Relaxed crystal structures

Mn2Cu3Si (P63/mmc), relaxed in r2SCAN:
{"group": "P6_3/mmc", "cell": {"a": 4.825, "c": 7.64}, "sites": [["Mn", "4f", "1/3", "2/3", 0.0611], ["Si", "2a", 0, 0, 0], ["Cu", "6h", 0.8306, 0.6612, 0.25]]}

LuMn2 (Cmcm), relaxed in r2SCAN:
{"group": "Cmcm", "cell": {"a": 5.631, "b": 8.936, "c": 9.007}, "sites": [["Lu", "8f", 0, 0.325, 0.0639], ["Mn", "4a", 0, 0, 0], ["Mn", "4c", 0, 0.8065, 0.25], ["Mn", "8g", 0.2348, 0.0589, 0.25]]}

Mn2RhBe3 (P63/mmc), relaxed in r2SCAN:
{"group": "P6_3/mmc", "cell": {"a": 4.624, "c": 7.156}, "sites": [["Mn", "4f", "1/3", "2/3", 0.0618], ["Rh", "2a", 0, 0, 0], ["Be", "6h", 0.8278, 0.6556, 0.25]]}

Mn2OsBe3 (P63/mmc), relaxed in r2SCAN:
{"group": "P6_3/mmc", "cell": {"a": 4.562, "c": 7.453}, "sites": [["Mn", "4f", "1/3", "2/3", 0.0604], ["Os", "2a", 0, 0, 0], ["Be", "6h", 0.8298, 0.6596, 0.25]]}

Mn2NiBe3 (P63/mmc), relaxed in r2SCAN:
{"group": "P6_3/mmc", "cell": {"a": 4.418, "c": 7.091}, "sites": [["Mn", "4f", "1/3", "2/3", 0.0615], ["Ni", "2a", 0, 0, 0], ["Be", "6h", 0.8319, 0.6638, 0.25]]}

Mn2CoBe3 (P63/mmc), relaxed in r2SCAN:
{"group": "P6_3/mmc", "cell": {"a": 4.438, "c": 6.935}, "sites": [["Mn", "4f", "1/3", "2/3", 0.0618], ["Co", "2a", 0, 0, 0], ["Be", "6h", 0.8324, 0.6648, 0.25]]}

Mn2PtBe3 (P63/mmc), relaxed in r2SCAN:
{"group": "P6_3/mmc", "cell": {"a": 4.62, "c": 7.402}, "sites": [["Mn", "4f", "1/3", "2/3", 0.0604], ["Pt", "2a", 0, 0, 0], ["Be", "6h", 0.8273, 0.6546, 0.25]]}

ThMn2 (P63/mmc), relaxed in r2SCAN:
{"group": "P6_3/mmc", "cell": {"a": 5.569, "c": 9.137}, "sites": [["Th", "4f", "1/3", "2/3", 0.0637], ["Mn", "2a", 0, 0, 0], ["Mn", "6h", 0.8334, 0.6668, 0.25]]}

CaMn2 (P63/mmc), relaxed in r2SCAN:
{"group": "P6_3/mmc", "cell": {"a": 5.726, "c": 9.161}, "sites": [["Ca", "4f", "1/3", "2/3", 0.0633], ["Mn", "2a", 0, 0, 0], ["Mn", "6h", 0.8314, 0.6628, 0.25]]}
